Relaxed surfaces of FePt5 (Cmmm)

Miller indices refer to the conventional cell with roughly a = 3.9 Å, b = 11.7 Å, c = 3.9 Å. A slab's termination, or an adsorbate's site, needn't be the most stable one. Unless it was free, the lattice is the bulk crystal's, which may come from another functional.

A (131) slab (5 Fe and 25 Pt atoms, net moment 25.7 μB), relaxed in r2SCAN+rVV10:
30
Lattice="5.5077 0 0 -1.4219 7.1415 0 0 0 23.2979" pbc="T T F"
Pt -0.07 1.544 7.145
Pt 4.054 3.91 7.139
Fe 2.717 1.608 7.24
Pt 1.318 3.957 7.188
Pt 2.706 6.342 7.161
Pt -0.089 6.389 7.168
Fe 4.077 7.14 9.323
Pt 1.345 2.307 9.371
Pt 4.109 2.363 9.41
Pt 1.314 7.13 9.382
Pt -0.035 4.772 9.47
Pt 2.716 4.81 9.466
Pt 4.149 0.721 11.569
Pt 1.393 0.761 11.613
Fe 1.362 5.549 11.649
Pt 4.116 5.549 11.649
Pt -0.004 3.236 11.729
Pt 2.753 3.196 11.685
Pt 0.008 6.288 13.832
Pt 2.758 6.325 13.828
Pt 0.037 1.593 13.888
Pt 2.801 1.649 13.927
Pt 1.41 3.968 13.916
Fe 4.155 3.957 13.975
Fe 1.429 2.348 16.058
Pt 2.812 4.709 16.129
Pt 0.018 4.755 16.137
Pt 1.406 7.141 16.11
Pt 0.091 0.046 16.158
Pt 4.215 2.412 16.153

A (010) slab (2 Fe and 10 Pt atoms, net moment 10.4 μB), relaxed in r2SCAN+rVV10:
12
Lattice="3.8733 0 0 0 3.9157 0 0 0 23.8797" pbc="T T F"
Pt 1.937 0 7.189
Pt 0 1.958 7.173
Fe 0 0 8.974
Pt 1.937 1.958 9.031
Pt 1.937 0 10.883
Pt 0 1.958 10.952
Pt 1.937 1.958 12.928
Pt 0 0 12.997
Pt 0 1.958 14.849
Fe 1.937 0 14.906
Pt 0 0 16.691
Pt 1.937 1.958 16.707

A (151) slab (12 Fe and 60 Pt atoms, net moment 59.7 μB), relaxed in r2SCAN+rVV10:
72
Lattice="5.5077 0 0 2.6039 18.0368 0 0 0 24.893" pbc="T T F"
Pt 5.457 2.174 7.249
Fe 2.729 2.267 7.355
Pt 4.064 4.449 7.723
Pt 1.338 4.473 7.782
Pt 2.64 13.528 7.844
Pt 5.386 13.51 7.809
Pt 2.715 6.745 8.324
Pt 5.434 6.793 8.348
Pt 4.017 15.833 8.301
Pt 6.736 15.834 8.312
Pt 2.763 0.044 8.708
Fe 0.016 0.007 8.772
Pt 4.032 8.988 8.844
Fe 1.304 9.028 8.943
Pt 2.628 11.24 9.262
Pt 5.407 11.294 9.379
Pt 1.357 2.228 9.494
Pt 4.111 2.274 9.543
Pt 5.48 4.637 10.174
Pt 2.722 4.655 10.19
Pt 4.015 13.621 10.167
Pt 6.785 13.591 10.155
Fe 4.081 6.961 10.631
Pt 2.632 15.919 10.64
Fe 5.389 15.942 10.599
Pt 1.336 6.942 10.662
Pt 4.141 0.127 11.17
Pt 1.401 0.164 11.22
Pt 2.686 9.25 11.22
Pt 5.438 9.2 11.184
Pt 2.751 2.509 11.923
Pt 4.053 11.519 11.903
Pt 6.807 11.542 11.923
Pt 5.499 2.549 11.962
Fe 2.66 13.828 12.424
Pt 5.415 13.822 12.427
Fe 1.365 4.819 12.469
Pt 4.118 4.825 12.466
Pt 4.034 16.098 12.931
Pt 2.726 7.105 12.97
Pt 5.48 7.128 12.99
Pt 6.783 16.138 12.97
Pt 5.529 0.446 13.673
Pt 2.788 0.483 13.723
Pt 4.096 9.447 13.709
Pt 6.847 9.397 13.673
Pt 2.69 11.705 14.231
Pt 1.394 2.728 14.253
Fe 4.144 2.705 14.294
Fe 5.452 11.686 14.262
Pt 5.519 5.026 14.726
Pt 2.749 5.057 14.738
Pt 4.053 14.01 14.719
Pt 6.811 13.992 14.703
Pt 5.422 16.373 15.35
Pt 2.669 16.419 15.399
Pt 4.127 7.353 15.514
Pt 1.397 7.407 15.631
Fe 2.722 9.619 15.95
Pt 5.501 9.659 16.049
Fe 1.406 0.603 16.121
Pt 4.167 0.566 16.185
Pt 4.1 11.854 16.545
Pt 2.798 2.814 16.581
Pt 5.517 2.815 16.592
Pt 6.818 11.902 16.569
Pt 1.386 5.119 17.049
Pt 4.148 5.138 17.084
Pt 2.688 14.174 17.111
Pt 5.469 14.198 17.17
Fe 6.805 16.38 17.538
Pt 4.077 16.473 17.644

A (111) slab (4 Fe and 20 Pt atoms, net moment 20.8 μB), relaxed in r2SCAN+rVV10 with the first 8 atoms held:
24
Lattice="5.5077 0 0 1.3619 5.9862 0 0 0 24.0404" pbc="T T F"
Pt 2.754 3.804 10.689
Pt 5.508 3.858 10.702
Pt 1.392 1.549 11.571
Pt 4.146 1.495 11.558
Pt 1.392 5.353 12.47
Fe 4.146 5.353 12.47
Pt 2.784 3.224 13.381
Pt 5.538 3.171 13.369
Fe 2.756 0.574 7.308
Pt 5.447 0.587 7.266
Pt 5.497 4.429 8.004
Pt 2.731 4.481 7.976
Pt 1.382 2.22 8.771
Pt 4.113 2.256 8.823
Pt 2.734 0.023 9.786
Fe 5.509 0.009 9.763
Pt 1.424 0.848 14.195
Pt 4.164 0.893 14.193
Pt 4.191 4.684 15.216
Fe 1.432 4.664 15.26
Pt 2.796 2.554 16.023
Pt 5.593 2.58 16.062
Pt 4.239 0.326 16.788
Pt 1.411 0.366 16.8
